Relaxed point defects in InGa3Sb4 (P-43m)

Each is one defect in a periodic cell, named by the atoms that it adds and removes. Nearby atoms may have rearranged, and its site needn't be the most stable one. Unless it was free, the lattice is the bulk crystal's, which may come from another functional.

One Ga vacancy (Ga23In8Sb32), relaxed in r2SCAN+rVV10:
63
Lattice="12.4236 0 0 0 12.4236 0 0 0 12.4236" pbc="T T T"
In 6.197 0.001 0.001
In 6.22 6.211 0.001
Ga 3.08 9.306 0.01
Ga 9.338 9.329 0.01
In 0.072 0.097 0.097
Ga 3.056 3.056 0.061
Ga 9.362 3.157 0.062
In 12.346 6.115 0.097
Sb 7.816 1.601 1.601
Sb 4.6 4.611 1.601
Sb 1.586 7.779 1.613
Sb 7.832 7.814 1.606
Sb 4.585 10.821 1.606
Sb 10.831 10.856 1.613
Sb 1.481 1.814 1.814
Sb 10.938 4.397 1.815
Ga 3.056 0.061 3.056
Ga 6.208 3.106 3.106
Ga 9.362 6.15 3.055
Ga 6.209 9.318 3.106
Ga 12.42 9.318 3.106
Ga 9.362 0.062 3.157
Ga 3.056 6.151 3.156
Sb 10.938 1.815 4.397
Sb 1.481 4.398 4.398
Sb 4.6 1.601 4.611
Sb 7.816 4.611 4.611
Sb 4.585 7.814 4.606
Sb 10.831 7.779 4.599
Sb 7.832 10.821 4.606
Sb 1.586 10.856 4.599
In 12.346 0.097 6.115
In 0.072 6.115 6.115
In 6.22 0.001 6.211
Ga 9.362 3.055 6.15
Ga 3.056 3.156 6.151
In 6.197 6.211 6.211
Ga 3.08 9.329 6.202
Ga 9.338 9.307 6.202
Sb 1.586 1.613 7.779
Sb 7.832 1.606 7.814
Sb 4.585 4.606 7.814
Sb 10.831 4.599 7.779
Sb 1.591 7.793 7.793
Sb 7.821 7.814 7.814
Sb 4.597 10.821 7.814
Sb 10.827 10.842 7.793
Ga 3.08 0.01 9.306
Ga 9.338 0.01 9.329
Ga 6.209 3.106 9.318
Ga 12.42 3.106 9.318
Ga 3.08 6.202 9.329
Ga 9.338 6.202 9.307
Ga 6.21 9.318 9.318
Ga 12.421 9.318 9.318
Sb 4.585 1.606 10.821
Sb 7.832 4.606 10.821
Sb 4.597 7.814 10.821
Sb 10.827 7.793 10.842
Sb 1.591 10.842 10.842
Sb 7.821 10.821 10.821
Sb 10.831 1.613 10.856
Sb 1.586 4.599 10.856

One Sb vacancy (Ga18In6Sb23, charge -3), loosely relaxed in r2SCAN+rVV10:
47
Lattice="-6.2118 -6.2118 6.2118 -6.2118 6.2118 6.2118 -6.2118 0 -12.4236" pbc="T T T"
Sb -7.924 1.573 -7.825
Ga -9.477 -3.257 -6.344
Ga -9.43 3.128 -6.296
In -6.244 -0.024 -6.245
Sb -13.775 4.84 -4.834
In -10.944 -4.759 -4.749
Sb -7.905 -1.695 -4.717
Sb -10.848 1.582 -4.637
Ga -12.587 -3.291 -3.298
Ga -9.366 -0.081 -3.161
Ga -6.224 3.037 -3.159
Ga -12.511 3.126 -3.217
Ga -6.281 -3.118 -3.128
Ga -3.009 0.029 -3.021
Sb -10.925 -1.73 -1.736
Sb -14.059 1.584 -1.723
Sb -4.62 -1.625 -1.618
Sb -7.845 1.533 -1.623
Sb -10.855 4.518 -1.608
Sb -17.252 -1.346 -1.325
Ga -9.36 -3.149 -0.087
In -12.473 -0.049 -0.096
In -6.191 0.006 0.039
Ga -9.342 3.059 0.01
Sb -14.032 -1.692 1.549
Sb -10.789 -4.673 1.597
Sb -7.858 -1.648 1.559
Sb -10.877 1.548 1.581
Sb -4.59 1.654 1.627
Sb -7.81 4.589 1.609
Ga -15.673 -0.13 2.954
Ga -3.059 -0.092 2.99
Ga -6.324 -3.193 3.132
Ga -9.345 -0.031 3.083
Ga -6.155 3.197 3.209
Sb -4.635 -1.612 4.489
Sb -14.11 1.5 4.514
Sb -10.845 -1.658 4.572
Sb -7.828 1.599 4.593
Sb -7.586 -4.813 4.829
Ga -9.272 -3.187 6.1
In -6.227 -0.057 6.181
In -12.42 0.003 6.184
Ga -9.231 3.182 6.263
Sb -7.927 -1.602 7.779
Sb -10.826 1.629 7.802
Ga -9.443 -0.091 9.35

One Sb vacancy (Ga18In6Sb23, charge +1), relaxed in r2SCAN+rVV10:
47
Lattice="-6.2118 -6.2118 6.2118 -6.2118 6.2118 6.2118 -6.2118 0 -12.4236" pbc="T T T"
Sb -7.831 1.5 -7.769
Sb -10.887 4.68 -7.705
Ga -9.041 -2.832 -6.536
Ga -9.321 3.104 -6.259
In -12.41 0.02 -6.208
In -6.112 -0.038 -6.174
Sb -13.925 4.692 -4.685
Sb -7.818 -1.606 -4.577
Sb -10.831 1.634 -4.624
Ga -9.344 0.042 -3.131
Ga -12.486 3.106 -3.137
Ga -6.23 3.082 -3.102
Ga -2.991 -0.01 -2.977
Ga -12.762 -2.833 -2.831
Sb -7.99 -4.725 -1.797
Sb -14.042 1.515 -1.672
Sb -10.838 4.576 -1.663
Sb -10.767 -1.637 -1.62
Sb -4.62 -1.623 -1.604
Sb -7.796 1.559 -1.584
Ga -9.292 -3.209 -0.028
In -12.431 -0.043 -0.003
Ga -9.296 3.112 -0.028
In -6.186 -0.031 0.059
In -17.978 0.219 0.641
Sb -7.83 -1.67 1.595
Sb -14.054 -1.633 1.58
Sb -10.829 1.604 1.568
Sb -4.609 1.656 1.626
Sb -7.81 4.622 1.601
Sb -10.751 -4.635 1.683
Ga -15.868 -0.004 2.748
Ga -3.09 -0.022 3.018
Ga -6.28 -3.202 3.133
Ga -9.343 -0.034 3.063
Ga -12.446 3.04 3.125
Ga -6.237 3.143 3.157
Sb -4.672 -1.582 4.527
Sb -10.81 -1.639 4.595
Sb -7.833 1.571 4.585
Sb -7.559 -4.752 4.873
In -12.477 -0.005 6.116
Ga -9.285 -3.175 6.158
Ga -9.272 3.129 6.188
Sb -10.872 1.638 7.744
Sb -7.898 -1.551 7.763
Ga -9.472 -0.015 9.288

One Sb vacancy (Ga18In6Sb23, charge -1), relaxed in r2SCAN+rVV10:
47
Lattice="-6.2118 -6.2118 6.2118 -6.2118 6.2118 6.2118 -6.2118 0 -12.4236" pbc="T T T"
Sb -7.588 -1.327 -10.969
Ga -9.286 -0.093 -9.319
Sb -7.932 1.617 -7.781
Ga -9.467 3.154 -6.254
Ga -9.599 -3.528 -6.231
In -6.321 -0.01 -6.176
In -11.845 -5.143 -5.549
Sb -7.976 -1.789 -4.738
Sb -10.834 1.569 -4.617
Ga -12.539 -3.483 -3.386
Ga -6.224 -3.076 -3.191
Ga -9.343 -0.117 -3.157
Ga -12.469 3.143 -3.24
Ga -6.206 3.057 -3.145
Ga -2.998 -0.018 -3.013
Sb -10.932 -1.813 -1.81
Sb -14.034 1.63 -1.723
Sb -7.798 -4.568 -1.607
Sb -4.616 -1.602 -1.605
Sb -7.84 1.55 -1.647
Sb -10.903 4.59 -1.597
Sb -17.204 -1.309 -1.348
In -12.406 -0.028 -0.194
Ga -9.408 -3.101 -0.038
In -6.183 0.058 0.039
Ga -9.303 3.089 -0.009
Sb -13.976 -1.654 1.485
Sb -10.849 1.555 1.545
Sb -10.779 -4.686 1.625
Sb -7.855 -1.601 1.551
Sb -7.77 4.613 1.598
Sb -4.571 1.649 1.68
Ga -6.278 -3.104 3.093
Ga -9.331 0.005 3.088
Ga -6.16 3.21 3.22
Ga -15.23 -0.304 3.352
Sb -4.619 -1.673 4.598
Sb -10.843 -1.619 4.579
Sb -7.809 1.616 4.606
Sb -7.662 -4.639 4.76
Ga -9.322 -3.112 6.166
In -6.23 -0.052 6.197
In -12.356 0.041 6.226
Ga -9.207 3.215 6.237
Sb -7.868 -1.63 7.818
Sb -10.76 1.679 7.832
Ga -9.37 -0.068 9.351

One Sb vacancy (Ga18In6Sb23, charge -2, atomic moments summing to 0.5 μB), loosely relaxed in r2SCAN+rVV10:
47
Lattice="-6.2118 -6.2118 6.2118 -6.2118 6.2118 6.2118 -6.2118 0 -12.4236" pbc="T T T"
Sb -7.94 1.571 -7.808
Ga -9.402 -3.27 -6.344
Ga -9.445 3.145 -6.3
In -6.254 -0.025 -6.246
In -11.028 -4.784 -4.818
Sb -7.901 -1.7 -4.701
Sb -10.842 1.58 -4.648
Ga -12.598 -3.309 -3.274
Ga -9.372 -0.082 -3.155
Ga -6.227 3.04 -3.155
Ga -12.482 3.14 -3.242
Ga -6.256 -3.115 -3.134
Ga -3.009 0.016 -3.011
Sb -7.888 -4.671 -1.69
Sb -10.924 -1.741 -1.738
Sb -14.037 1.583 -1.747
Sb -4.627 -1.615 -1.615
Sb -7.846 1.532 -1.629
Sb -10.858 4.556 -1.639
Sb -17.263 -1.334 -1.326
Ga -9.375 -3.145 -0.067
In -12.461 -0.044 -0.109
Ga -9.33 3.07 -0.006
In -6.203 0.001 0.052
Sb -1.383 -1.375 1.381
Sb -14.028 -1.684 1.531
Sb -10.79 -4.686 1.608
Sb -7.858 -1.662 1.578
Sb -10.868 1.551 1.566
Sb -4.6 1.65 1.638
Sb -7.81 4.597 1.605
Ga -15.605 -0.101 2.967
Ga -3.072 -0.093 3
Ga -6.307 -3.208 3.138
Ga -9.347 -0.029 3.082
Ga -6.163 3.2 3.207
Sb -4.638 -1.644 4.529
Sb -10.841 -1.663 4.576
Sb -7.823 1.592 4.587
Sb -7.591 -4.814 4.851
Ga -9.281 -3.186 6.123
In -6.239 -0.062 6.194
In -12.422 -0.002 6.175
Ga -9.24 3.178 6.228
Sb -7.924 -1.614 7.797
Sb -10.817 1.639 7.792
Ga -9.456 -0.092 9.342

One Ga vacancy (Ga17In6Sb24, charge -3), relaxed in r2SCAN+rVV10:
47
Lattice="-6.2118 -6.2118 6.2118 -6.2118 6.2118 6.2118 -6.2118 0 -12.4236" pbc="T T T"
Sb -7.8 -1.567 -10.815
Ga -9.248 0.039 -9.202
Sb -7.629 1.78 -8.02
Sb -10.803 -1.606 -7.773
In -6.331 0.046 -6.278
Ga -9.249 2.984 -6.287
Ga -9.39 -3.226 -6.142
In -12.497 -0.075 -6.131
Sb -7.856 -1.599 -4.616
Sb -10.808 1.586 -4.615
Sb -11.006 -4.429 -4.405
Sb -13.868 -1.784 -4.428
Ga -6.251 -3.1 -3.115
Ga -3.11 0.037 -3.105
Ga -12.425 3.085 -3.105
Ga -9.388 -0.053 -3.017
Sb -10.971 -1.781 -1.785
Sb -7.867 -4.607 -1.613
Sb -16.991 -1.601 -1.601
Sb -4.609 -1.6 -1.609
Sb -14.037 1.583 -1.595
Sb -7.813 1.614 -1.611
Sb -10.831 4.643 -1.61
Ga -9.385 -3.003 -0.058
In -12.343 -0.075 -0.083
In -6.203 0.023 0.019
Ga -9.331 3.124 -0.011
In -18.512 0.048 0.062
Sb -10.831 -4.612 1.555
Sb -14.045 -1.603 1.555
Sb -7.818 -1.604 1.612
Sb -10.844 1.609 1.59
Sb -4.555 1.603 1.613
Sb -7.813 4.619 1.611
Ga -15.598 0.043 2.988
Ga -12.432 -3.091 3.068
Ga -6.207 -3.097 3.142
Ga -9.318 0.026 3.106
Ga -6.176 3.111 3.109
Sb -10.815 -1.605 4.601
Sb -7.787 1.607 4.621
Sb -7.808 -4.614 4.657
In -12.43 0.025 6.191
Ga -9.3 3.121 6.224
Ga -9.248 -3.004 6.271
Sb -10.816 1.612 7.825
Ga -9.241 -0.056 9.227

One Ga vacancy (Ga17In6Sb24, charge -2, atomic moments summing to 0.5 μB), loosely relaxed in r2SCAN+rVV10:
47
Lattice="-6.2118 -6.2118 6.2118 -6.2118 6.2118 6.2118 -6.2118 0 -12.4236" pbc="T T T"
Sb -7.806 -1.567 -10.811
Ga -9.265 0.056 -9.237
Sb -7.682 1.817 -8.007
Sb -10.793 -1.601 -7.789
In -6.272 0.072 -6.291
Ga -9.278 3.018 -6.259
Ga -9.363 -3.209 -6.17
In -12.348 -6.135 -6.136
In -12.475 -0.106 -6.12
Sb -7.837 -1.578 -4.656
Sb -10.82 1.581 -4.608
Sb -10.961 -4.394 -4.411
Sb -13.93 -1.804 -4.423
Ga -6.236 -3.092 -3.138
Ga -15.478 -0.056 -3.147
Ga -9.366 -0.052 -3.063
Ga -3.109 0.026 -3.108
Ga -12.426 3.099 -3.105
Sb -10.923 -1.796 -1.785
Sb -7.833 -4.605 -1.616
Sb -17.021 -1.577 -1.564
Sb -4.609 -1.604 -1.61
Sb -14.02 1.575 -1.599
Sb -7.826 1.596 -1.606
Sb -10.819 4.64 -1.618
Ga -9.354 -3.036 -0.051
In -12.354 -0.101 -0.089
In -6.206 0.013 0.013
Ga -9.328 3.119 -0.006
Sb -10.827 -4.591 1.57
Sb -14.047 -1.596 1.573
Sb -7.815 -1.603 1.601
Sb -10.843 1.589 1.571
Sb -4.593 1.606 1.612
Sb -7.81 4.61 1.615
Ga -15.582 0.057 3.014
Ga -12.445 -3.096 3.085
Ga -6.193 -3.101 3.122
Ga -9.319 0.02 3.103
Ga -6.194 3.111 3.139
Sb -7.806 -4.599 4.64
Sb -10.818 -1.602 4.609
Sb -7.792 1.577 4.648
In -12.428 0.017 6.196
Ga -9.3 3.119 6.221
Ga -9.282 -3.044 6.256
Sb -10.803 1.594 7.818

One In vacancy (Ga18In5Sb24, charge -3), relaxed in r2SCAN+rVV10:
47
Lattice="-6.2118 -6.2118 6.2118 -6.2118 6.2118 6.2118 -6.2118 0 -12.4236" pbc="T T T"
Ga -9.211 -0.104 -9.412
Sb -10.792 -1.621 -7.838
Sb -7.846 1.622 -7.849
Ga -9.423 3.184 -6.32
In -6.234 0.009 -6.233
Ga -9.426 -3.203 -6.14
Sb -11.084 -4.862 -4.867
Sb -13.74 4.868 -4.885
Sb -7.835 -1.627 -4.62
Sb -10.827 1.633 -4.616
Ga -12.359 -3.205 -3.211
Ga -12.527 3.181 -3.201
Ga -6.201 -3.083 -3.088
Ga -9.329 0.004 -3.118
Ga -2.997 0.091 -3.01
Sb -7.822 -4.622 -1.623
Sb -10.835 -1.625 -1.631
Sb -4.549 -1.601 -1.593
Sb -14.073 1.625 -1.638
Sb -7.806 1.599 -1.592
Sb -10.831 4.612 -1.648
Ga -9.315 -3.1 -0.001
In -12.463 0.002 -0.039
In -6.167 0.001 0.035
Ga -9.317 3.145 -0.002
Sb -10.805 -4.623 1.62
Sb -14.082 -1.6 1.587
Sb -7.793 -1.626 1.629
Sb -10.824 1.599 1.589
Sb -4.555 1.624 1.633
Sb -7.8 4.61 1.643
Ga -15.633 0.093 3.006
Ga -12.432 -3.083 3.083
Ga -9.303 0.002 3.114
Ga -6.268 -3.206 3.206
Ga -6.103 3.181 3.192
Sb -10.793 -1.631 4.617
Sb -7.8 1.632 4.608
Sb -7.541 -4.867 4.863
Sb -4.889 4.867 4.875
Ga -9.199 -3.207 6.136
In -12.396 0.006 6.228
In -6.209 -0.027 6.209
Ga -9.208 3.183 6.31
Sb -7.835 -1.621 7.835
Sb -10.783 1.621 7.84
Ga -9.417 -0.102 9.405

One In vacancy (Ga18In5Sb24, charge -2, atomic moments summing to 0.5 μB), relaxed in r2SCAN+rVV10:
47
Lattice="-6.2118 -6.2118 6.2118 -6.2118 6.2118 6.2118 -6.2118 0 -12.4236" pbc="T T T"
Ga -9.199 -0.113 -9.42
Sb -7.844 1.602 -7.838
Sb -11.079 4.858 -7.522
Ga -9.413 3.161 -6.316
Ga -9.391 -3.16 -6.21
In -6.21 0.013 -6.215
Sb -11.062 -4.763 -4.875
Sb -7.834 -1.627 -4.624
Sb -10.817 1.628 -4.61
Ga -12.424 -3.179 -3.194
Ga -12.526 3.175 -3.218
Ga -6.206 -3.095 -3.095
Ga -9.322 -0.005 -3.111
Ga -2.976 0.033 -2.975
Sb -7.859 -4.634 -1.656
Sb -14.071 1.618 -1.662
Sb -10.838 -1.636 -1.636
Sb -4.564 -1.623 -1.574
Sb -7.801 1.594 -1.584
Sb -10.851 4.596 -1.647
In -12.468 0.005 -0.051
Ga -9.315 -3.109 -0.003
In -6.158 0.01 0.047
Ga -9.315 3.138 -0.001
Sb -14.062 -1.625 1.568
Sb -7.792 -1.629 1.625
Sb -10.827 1.594 1.581
Sb -7.782 4.601 1.646
Sb -10.77 -4.633 1.652
Sb -4.551 1.626 1.655
Ga -15.648 0.02 2.977
Ga -12.425 -3.098 3.091
Ga -9.309 -0.004 3.106
Ga -6.229 -3.181 3.186
Ga -6.105 3.178 3.214
Sb -10.8 -1.624 4.617
Sb -4.582 -1.588 4.572
Sb -7.81 1.629 4.606
Sb -7.549 -4.772 4.884
Ga -9.236 -3.165 6.182
In -12.417 0.012 6.213
In -6.208 -0.009 6.209
Ga -9.214 3.163 6.312
Sb -7.542 4.858 7.523
Sb -7.846 -1.587 7.836
Sb -10.79 1.606 7.835
Ga -9.431 -0.111 9.413

One interstitial Sb atom (Ga18In6Sb25, charge +1), relaxed in r2SCAN+rVV10:
49
Lattice="-6.2118 -6.2118 6.2118 -6.2118 6.2118 6.2118 -6.2118 0 -12.4236" pbc="T T T"
Sb -7.788 -1.574 -10.802
Sb -7.754 1.623 -7.947
Ga -9.18 -2.86 -6.372
In -6.071 0.069 -6.348
Ga -9.307 3.019 -6.338
Sb -10.978 -4.101 -4.905
Sb -7.749 -1.436 -4.668
Sb -10.796 1.591 -4.659
Ga -12.579 -2.818 -3.172
Ga -6.052 -2.848 -3.211
Ga -12.557 2.908 -3.183
Ga -9.325 0.03 -3.102
Ga -2.98 0.086 -3.093
Ga -6.106 2.984 -3.134
Ga -9.381 5.17 -3.041
Sb -10.037 -4.885 -2.422
Sb -10.853 -1.499 -1.571
Sb -4.497 -1.463 -1.599
Sb -14.167 1.545 -1.624
Sb -7.766 1.576 -1.614
Sb -7.546 -4.125 -1.458
Sb -11.041 4.08 -1.375
In -18.576 0.016 0.048
In -6.167 0.03 0.019
In -12.466 0.125 0.038
Ga -9.254 -2.836 0.145
Ga -9.228 2.918 0.142
Sb -13.87 -1.836 1.445
Sb -10.676 -4.606 1.549
Sb -4.591 1.691 1.564
Sb -7.812 4.64 1.583
Sb -10.818 1.569 1.732
Sb -7.781 -1.402 1.75
Ga -3.091 0.086 3.003
Ga -6.197 -3.024 3.102
Ga -6.221 3.141 3.082
Ga -9.333 0.054 3.273
Sb -4.575 -1.474 4.503
Sb -7.725 -4.543 4.641
Sb -10.841 -1.627 4.602
Sb -7.805 1.691 4.64
Sb -4.629 4.609 4.606
In -12.471 0.007 6.132
Ga -9.299 -3.056 6.196
In -6.197 0.034 6.157
Ga -9.295 3.178 6.216
Sb -7.953 -1.392 7.748
Sb -10.909 1.686 7.74
Ga -9.512 0.063 9.275

One interstitial Sb atom (Ga18In6Sb25, charge -1), loosely relaxed in r2SCAN+rVV10:
49
Lattice="-6.2118 -6.2118 6.2118 -6.2118 6.2118 6.2118 -6.2118 0 -12.4236" pbc="T T T"
Sb -7.849 1.601 -7.829
Ga -9.271 -3.042 -6.222
In -6.292 -0.043 -6.209
Ga -9.356 3.108 -6.23
Sb -10.862 -4.597 -4.797
Sb -10.948 1.688 -4.624
Sb -8.016 -1.411 -4.485
Ga -12.443 -3.217 -3.215
Ga -3.208 0.044 -3.068
Ga -6.268 3.068 -3.138
Ga -12.478 3.201 -3.089
Ga -9.52 0.166 -3.029
Ga -6.386 -2.873 -2.866
Sb -10.888 -1.715 -1.707
Sb -10.812 4.783 -1.736
Sb -7.885 -4.617 -1.601
Sb -14.024 1.584 -1.619
Sb -7.897 1.693 -1.585
Sb -4.663 -1.503 -1.463
Ga -9.353 -3.113 0.015
In -12.46 -0.147 -0.022
Ga -9.449 3.233 0.034
In -6.4 0.017 0.089
Sb -11.866 2.662 0.992
Sb -9.912 0.553 1.076
Sb -10.892 -4.613 1.572
Sb -14.092 -1.605 1.619
Sb -1.7 -1.582 1.635
Sb -7.762 -1.788 1.731
Sb -4.726 1.577 1.662
Sb -7.931 4.611 1.693
Ga -15.586 0.132 2.963
Ga -3.19 0.023 3.134
Ga -6.302 3.086 3.147
Ga -6.142 -3.268 3.174
Ga -9.273 -0.236 3.397
Sb -4.63 -1.624 4.612
Sb -4.637 4.594 4.569
Sb -7.874 -4.633 4.66
Sb -10.929 -1.732 4.716
Sb -7.875 1.595 4.696
In -12.554 -0.064 6.221
In -6.248 -0.041 6.236
In -6.278 6.12 6.178
Ga -9.397 -3.182 6.296
Ga -9.4 3.096 6.272
Sb -7.856 -1.658 7.816
Sb -10.855 1.484 7.794
Ga -9.314 -0.018 9.3

One interstitial Sb atom (Ga18In6Sb25, charge -3), loosely relaxed in r2SCAN+rVV10:
49
Lattice="-6.2118 -6.2118 6.2118 -6.2118 6.2118 6.2118 -6.2118 0 -12.4236" pbc="T T T"
Sb -7.773 -1.576 -10.636
Sb -7.864 1.638 -7.717
Ga -9.601 -3.027 -6.326
In -6.032 -0.019 -6.302
Ga -9.422 3.158 -6.119
Sb -8.149 -1.28 -5.006
Sb -10.958 -4.538 -4.624
Sb -11.077 1.722 -4.577
Sb -4.726 1.643 -4.474
Ga -2.933 0.024 -3.247
Ga -9.517 0.11 -3.213
Ga -12.551 -3.072 -3.067
Ga -6.356 3.088 -3.019
Sb -7.808 -3.042 -2.901
Ga -12.591 3.055 -2.827
Sb -10.755 4.535 -1.727
Sb -10.883 -1.584 -1.635
Sb -4.254 -1.497 -1.567
Sb -7.93 1.55 -1.605
Sb -14.257 1.52 -1.515
In -6.192 -0.09 -0.169
Ga -9.432 -3.211 -0.051
In -12.49 -0.02 0.023
Ga -9.286 3.168 0.045
Sb -7.758 -1.76 1.427
Sb -7.57 4.697 1.431
Sb -10.616 1.438 1.486
Sb -4.744 1.579 1.595
Sb -14.113 -1.52 1.704
Ga -15.027 0.752 2.83
Ga -9.257 -0.258 2.98
Ga -6.247 -3.149 3.052
Ga -3.148 0.096 3.107
Ga -6.455 2.997 3.132
Ga -11.536 2.617 3.582
Sb -4.755 -1.516 4.47
Sb -7.824 -4.582 4.636
Sb -10.89 -1.631 4.603
Sb -4.757 4.491 4.603
Sb -8.002 1.489 4.652
Sb -14.789 0.6 5.44
In -12.014 0.821 5.387
Ga -9.422 -3.127 6.233
In -6.296 0.001 6.209
In -6.258 6.166 6.24
Ga -9.252 3.149 6.402
Sb -7.9 -1.609 7.818
Sb -10.869 1.553 7.825
Ga -9.461 -0.097 9.339

One interstitial Sb atom (Ga18In6Sb25, charge +2, atomic moments summing to 0.5 μB), relaxed in r2SCAN+rVV10:
49
Lattice="-6.2118 -6.2118 6.2118 -6.2118 6.2118 6.2118 -6.2118 0 -12.4236" pbc="T T T"
Sb -7.778 1.616 -7.933
Ga -9.217 -2.911 -6.33
Ga -9.328 3.027 -6.333
In -6.183 0.068 -6.242
In -12.421 6.182 -6.2
Sb -10.985 -4.222 -4.872
Sb -10.811 1.602 -4.661
Sb -7.806 -1.492 -4.619
Ga -6.09 -2.899 -3.197
Ga -12.584 -2.845 -3.178
Ga -12.528 2.985 -3.208
Ga -9.331 0.063 -3.1
Ga -3.004 0.064 -3.088
Ga -6.09 3 -3.112
Sb -10.177 -4.859 -2.27
Sb -10.829 -1.517 -1.592
Sb -4.532 -1.491 -1.607
Sb -14.11 1.594 -1.621
Sb -7.762 1.592 -1.615
Sb -7.555 -4.24 -1.455
Sb -10.992 4.234 -1.429
In -6.162 0.037 0.013
In -12.427 0.125 0.002
Ga -9.237 -2.864 0.147
Ga -9.204 2.992 0.098
Sb -13.818 -1.846 1.4
Sb -10.689 -4.614 1.564
Sb -1.623 -1.578 1.611
Sb -4.583 1.683 1.565
Sb -7.799 4.636 1.613
Sb -7.76 -1.414 1.733
Sb -10.809 1.613 1.67
Ga -3.116 0.067 3.029
Ga -6.197 -3.045 3.102
Ga -15.485 -0.924 3.082
Ga -6.185 3.144 3.084
Ga -9.306 0.092 3.215
Sb -4.597 -1.504 4.538
Sb -7.744 -4.549 4.628
Sb -10.805 -1.596 4.574
Sb -7.788 1.704 4.625
Ga -9.3 -3.058 6.186
In -12.425 -0.041 6.18
In -6.214 0.038 6.156
Ga -9.311 3.162 6.196
Sb -7.945 -1.409 7.746
Sb -10.89 1.684 7.744
Ga -9.454 0.093 9.28
Sb -10.812 -1.578 10.808

One interstitial Sb atom (Ga18In6Sb25, charge -2, atomic moments summing to 0.5 μB), relaxed in r2SCAN+rVV10:
49
Lattice="-6.2118 -6.2118 6.2118 -6.2118 6.2118 6.2118 -6.2118 0 -12.4236" pbc="T T T"
Sb -7.769 -1.576 -10.66
Sb -7.846 1.638 -7.733
Ga -9.601 -3.01 -6.345
In -6.038 -0.026 -6.305
Ga -9.381 3.161 -6.122
Sb -8.156 -1.268 -5.005
Sb -10.977 -4.519 -4.664
Sb -11.037 1.727 -4.584
Sb -4.765 1.628 -4.445
Ga -2.974 0.013 -3.238
Ga -9.507 0.117 -3.196
Ga -12.543 -3.061 -3.078
Ga -6.37 3.106 -2.99
Sb -7.881 -3.032 -2.889
Ga -12.592 3.041 -2.874
Sb -10.769 4.505 -1.72
Sb -10.892 -1.568 -1.634
Sb -4.292 -1.572 -1.575
Sb -7.934 1.552 -1.577
Sb -14.232 1.538 -1.505
In -6.179 -0.095 -0.164
Ga -9.503 -3.177 0.001
In -12.461 0.007 0.04
Ga -9.289 3.189 0.058
Sb -7.762 -1.76 1.43
Sb -7.561 4.749 1.42
Sb -10.608 1.455 1.554
Sb -4.71 1.577 1.572
Sb -14.095 -1.503 1.706
Ga -15.043 0.783 2.75
Ga -6.256 -3.166 3.039
Ga -9.204 -0.222 3.001
Ga -3.138 0.09 3.1
Ga -6.369 3.046 3.086
Ga -11.662 2.516 3.666
Sb -4.759 -1.52 4.441
Sb -7.826 -4.603 4.626
Sb -10.826 -1.647 4.574
Sb -7.921 1.537 4.618
Sb -4.702 4.503 4.596
Sb -14.98 0.638 5.363
In -12.175 0.572 5.607
Ga -9.384 -3.126 6.233
In -6.256 0.012 6.198
In -6.247 6.15 6.213
Ga -9.215 3.14 6.372
Sb -7.876 -1.588 7.803
Sb -10.814 1.58 7.826
Ga -9.421 -0.081 9.34

Sb in place of one In atom (Ga36In11Sb49, charge +2), relaxed in r2SCAN+rVV10:
96
Lattice="6.2118 12.4236 6.2118 6.2118 6.2118 -12.4236 -6.2118 12.4236 -6.2118" pbc="T T T"
Ga 0.068 15.504 -15.502
Sb 1.607 17.033 -13.993
Ga 3.082 9.338 -12.366
In 0.002 12.437 -12.415
Ga -3.094 15.544 -12.426
Ga 3.118 15.516 -12.404
In 0.005 18.643 -12.396
Ga 3.103 21.732 -12.415
Sb 4.61 10.849 -10.823
Sb 1.605 14.034 -10.811
Sb -1.603 17.032 -10.816
Sb 4.606 17.04 -10.818
Sb 1.613 20.247 -10.807
Sb 4.607 23.24 -10.824
Ga 3.093 6.264 -9.298
Ga -0.002 9.333 -9.306
Ga 6.16 9.335 -9.295
Ga 3.102 12.425 -9.305
Ga -3.084 12.475 -9.331
Ga 0.016 15.544 -9.315
Ga 6.199 15.517 -9.325
Ga 3.106 18.626 -9.31
Ga 0.003 21.74 -9.318
Ga 6.207 21.737 -9.314
Ga 3.11 24.83 -9.321
Sb 4.606 7.823 -7.792
Sb 1.61 10.82 -7.817
Sb 7.821 10.81 -7.823
Sb -1.578 14.035 -7.819
Sb 4.601 14.036 -7.818
Sb 1.605 17.045 -7.802
Sb 7.784 17.033 -7.817
Sb 4.595 20.254 -7.823
Sb 1.603 23.247 -7.82
Sb 7.811 23.242 -7.815
Sb 4.599 26.465 -7.835
Ga -3.083 15.547 -6.264
Ga 9.297 15.504 -6.268
In 0.008 6.223 -6.211
Ga 3.109 9.331 -6.197
In 0.028 12.431 -6.208
In 6.217 12.429 -6.226
Ga 3.106 15.528 -6.209
In -0.013 18.641 -6.207
In 6.186 18.642 -6.216
Ga 3.096 21.739 -6.212
Ga -3.079 9.291 -6.144
Sb 1.614 7.821 -4.609
Sb -1.567 10.821 -4.607
Sb 4.624 10.833 -4.61
Sb 1.618 14.035 -4.6
Sb 7.831 14.034 -4.608
Sb -4.56 14.063 -4.561
Sb -1.608 17.021 -4.606
Sb 4.604 17.035 -4.612
Sb 10.794 16.995 -4.578
Sb 1.605 20.247 -4.593
Sb 7.787 20.244 -4.607
Sb 4.592 23.251 -4.608
Ga 0.058 3.126 -3.128
Ga -3.087 6.195 -3.089
Ga 3.12 6.214 -3.111
Ga 0.021 9.304 -3.094
Ga -3.071 12.355 -3.073
Ga 3.115 12.414 -3.107
Ga 0.009 15.521 -3.108
Ga 6.211 15.528 -3.116
Ga 3.104 18.619 -3.102
Ga -0.055 21.718 -3.126
Sb 1.603 4.638 -1.603
Sb -1.609 7.831 -1.611
Sb 4.608 7.824 -1.612
Sb 1.609 10.828 -1.607
Sb -1.609 14.043 -1.611
Sb 4.602 14.042 -1.619
Sb 1.602 17.029 -1.606
Sb 7.818 17.039 -1.623
Sb -1.611 20.215 -1.613
Sb 4.59 20.253 -1.615
Sb 1.637 23.207 -1.63
Sb -0.001 0.012 -0.001
In 0.002 6.24 0.001
Ga 3.099 9.304 -0.012
In 0.002 12.415 0
In 6.209 12.431 -0.026
Ga 3.11 15.524 -0.005
In 0 18.617 0
Sb 1.611 7.829 1.61
Sb 4.608 10.822 1.57
Sb 1.607 14.044 1.607
Sb 7.819 14.033 1.576
Sb 4.611 17.028 1.597
Sb 1.61 20.21 1.61
Ga 3.095 6.194 3.093
Ga 3.078 12.357 3.078
Sb 4.555 14.076 4.555
